Relaxed crystal structures

ZrTiOs2 (Fm-3m), relaxed in r2SCAN:
{"group": "Fm-3m", "cell": {"a": 6.363}, "sites": [["Zr", "4a", 0, 0, 0], ["Ti", "4b", 0.5, 0.5, 0.5], ["Os", "8c", 0.25, 0.25, 0.25]]}

Zr2TiAu4 (I4/mmm), relaxed in r2SCAN:
{"group": "I4/mmm", "cell": {"a": 3.488, "c": 21.419}, "sites": [["Ti", "2a", 0, 0, 0], ["Zr", "4e", 0, 0, 0.2951], ["Au", "4e", 0, 0, 0.435], ["Au", "4e", 0, 0, 0.1364]]}

Zr2TiAu4 (I4mm), relaxed in r2SCAN:
{"group": "I4mm", "cell": {"a": 3.507, "c": 21.185}, "sites": [["Zr", "2a", 0, 0, 0], ["Au", "2a", 0, 0, 0.5702], ["Au", "2a", 0, 0, 0.1429], ["Zr", "2a", 0, 0, 0.7117], ["Ti", "2a", 0, 0, 0.2952], ["Au", "2a", 0, 0, 0.8564], ["Au", "2a", 0, 0, 0.4289]]}

Hf5Zr3Ti (P-62m), relaxed in r2SCAN:
{"group": "P-62m", "cell": {"a": 8.586, "c": 3.107}, "sites": [["Ti", "1a", 0, 0, 0], ["Hf", "2c", "1/3", "2/3", 0], ["Hf", "3f", 0.3289, 0, 0], ["Zr", "3g", 0.6718, 0, 0.5]]}

HfZr2TiPt4 (Pmm2), relaxed in r2SCAN:
{"group": "Pmm2", "cell": {"a": 3.363, "b": 4.261, "c": 10.243}, "sites": [["Ti", "1a", 0, 0, 0.143], ["Zr", "1b", 0, 0.5, 0.863], ["Hf", "1c", 0.5, 0, 0.6433], ["Zr", "1d", 0.5, 0.5, 0.3554], ["Pt", "1a", 0, 0, 0.4041], ["Pt", "1b", 0, 0.5, 0.593], ["Pt", "1c", 0.5, 0, 0.9143], ["Pt", "1d", 0.5, 0.5, 0.0952]]}

Zr3TiTe4 (P-6m2), relaxed in r2SCAN:
{"group": "P-6m2", "cell": {"a": 7.562, "c": 3.808}, "sites": [["Ti", "1a", 0, 0, 0], ["Zr", "3j", 0.4986, 0.5014, 0], ["Te", "1f", "2/3", "1/3", 0.5], ["Te", "3k", 0.1615, 0.8385, 0.5]]}

Zr3TiSbTe3 (P-6m2), relaxed in r2SCAN:
{"group": "P-6m2", "cell": {"a": 7.586, "c": 3.817}, "sites": [["Ti", "1a", 0, 0, 0], ["Zr", "3j", 0.5007, 0.4993, 0], ["Sb", "1f", "2/3", "1/3", 0.5], ["Te", "3k", 0.1622, 0.8378, 0.5]]}

HfZr2TiPt4 (P1), relaxed in r2SCAN:
{"group": "P1", "cell": {"a": 5.42, "b": 5.421, "c": 5.408, "alpha": 101.56, "beta": 101.62, "gamma": 103.07}, "sites": [["Ti", "1a", 0.0585, 0.0845, 0.286], ["Hf", "1a", 0.5601, 0.6004, 0.2863], ["Zr", "1a", 0.644, 0.2129, 0.7166], ["Zr", "1a", 0.1776, 0.6766, 0.7189], ["Pt", "1a", 0.1625, 0.1948, 0.8114], ["Pt", "1a", 0.7128, 0.7473, 0.8246], ["Pt", "1a", 0.0305, 0.5549, 0.1883], ["Pt", "1a", 0.5329, 0.0748, 0.1879]]}

HfZr2TiHg4 (P4/mmm), relaxed in PBEsol:
{"group": "P4/mmm", "cell": {"a": 6.131, "c": 4.21}, "sites": [["Ti", "1a", 0, 0, 0], ["Hf", "1c", 0.5, 0.5, 0], ["Zr", "2f", 0, 0.5, 0], ["Hg", "4k", 0.2458, 0.2458, 0.5]]}

HfZr2TiReOs3 (P4mm), relaxed in PBEsol:
{"group": "P4mm", "cell": {"a": 3.199, "c": 12.845}, "sites": [["Re", "1a", 0, 0, 0], ["Ti", "1b", 0.5, 0.5, 0.1149], ["Os", "1a", 0, 0, 0.2337], ["Zr", "1b", 0.5, 0.5, 0.36], ["Os", "1a", 0, 0, 0.4889], ["Zr", "1b", 0.5, 0.5, 0.617], ["Os", "1a", 0, 0, 0.7439], ["Hf", "1b", 0.5, 0.5, 0.8722]]}

HfZr2TiPt4 (Cm), relaxed in r2SCAN:
{"group": "Cm", "cell": {"a": 6.739, "b": 8.489, "c": 5.407, "beta": 108.76}, "sites": [["Ti", "2a", 0.0715, 0, 0.286], ["Hf", "2a", 0.5802, 0, 0.2863], ["Zr", "4b", 0.9282, 0.2674, 0.718], ["Pt", "2a", 0.1792, 0, 0.8115], ["Pt", "2a", 0.7302, 0, 0.8246], ["Pt", "4b", 0.2983, 0.2457, 0.1883]]}

Zr3TiPt4 (P1), relaxed in PBEsol:
{"group": "P1", "cell": {"a": 5.398, "b": 5.393, "c": 5.375, "alpha": 102.07, "beta": 101.88, "gamma": 102.8}, "sites": [["Ti", "1a", 0.0585, 0.0845, 0.286], ["Zr", "1a", 0.5966, 0.5673, 0.286], ["Zr", "1a", 0.6541, 0.1917, 0.7207], ["Zr", "1a", 0.2018, 0.6541, 0.7126], ["Pt", "1a", 0.1707, 0.1719, 0.8109], ["Pt", "1a", 0.7378, 0.7319, 0.8274], ["Pt", "1a", 0.075, 0.5635, 0.1859], ["Pt", "1a", 0.5237, 0.0315, 0.187]]}

ZrTiPt2 (P-1), relaxed in PBEsol:
{"group": "P-1", "cell": {"a": 5.339, "b": 5.331, "c": 5.327, "alpha": 102.96, "beta": 102.45, "gamma": 102.95}, "sites": [["Ti", "2i", 0.9244, 0.7274, 0.7857], ["Zr", "2i", 0.4818, 0.1905, 0.787], ["Pt", "2i", 0.0347, 0.7947, 0.3029], ["Pt", "2i", 0.6147, 0.3532, 0.3268]]}

HfZr2TiPt4 (Pm), relaxed in r2SCAN:
{"group": "Pm", "cell": {"a": 6.294, "b": 4.321, "c": 5.386, "beta": 88.87}, "sites": [["Ti", "1a", 0.18, 0, 0.15], ["Zr", "1a", 0.6849, 0, 0.3607], ["Zr", "1b", 0.8292, 0.5, 0.8677], ["Hf", "1b", 0.3278, 0.5, 0.653], ["Pt", "1a", 0.0572, 0, 0.6734], ["Pt", "1a", 0.541, 0, 0.8485], ["Pt", "1b", 0.976, 0.5, 0.341], ["Pt", "1b", 0.4398, 0.5, 0.1681]]}

HfZr2TiPt4 (Pm), relaxed in r2SCAN:
{"group": "Pm", "cell": {"a": 6.74, "b": 4.239, "c": 5.398, "beta": 108.09}, "sites": [["Ti", "1a", 0.071, 0, 0.284], ["Zr", "1a", 0.5691, 0, 0.2751], ["Hf", "1b", 0.9287, 0.5, 0.7035], ["Zr", "1b", 0.4264, 0.5, 0.7148], ["Pt", "1a", 0.1942, 0, 0.8101], ["Pt", "1a", 0.7119, 0, 0.811], ["Pt", "1b", 0.2762, 0.5, 0.1833], ["Pt", "1b", 0.815, 0.5, 0.1795]]}

HfZr2TiPt4 (Pm), relaxed in r2SCAN:
{"group": "Pm", "cell": {"a": 6.737, "b": 8.481, "c": 5.392, "beta": 108.05}, "sites": [["Ti", "1a", 0.071, 0, 0.284], ["Ti", "1b", 0.0767, 0.5, 0.2793], ["Hf", "1a", 0.5744, 0, 0.2728], ["Hf", "1b", 0.5678, 0.5, 0.2767], ["Zr", "2c", 0.9314, 0.2612, 0.7042], ["Zr", "2c", 0.4298, 0.2385, 0.7134], ["Pt", "1a", 0.1866, 0, 0.8106], ["Pt", "1a", 0.7242, 0, 0.8096], ["Pt", "1b", 0.2174, 0.5, 0.8081], ["Pt", "1b", 0.6935, 0.5, 0.8098], ["Pt", "2c", 0.2839, 0.2486, 0.1826], ["Pt", "2c", 0.8128, 0.2515, 0.1786]]}
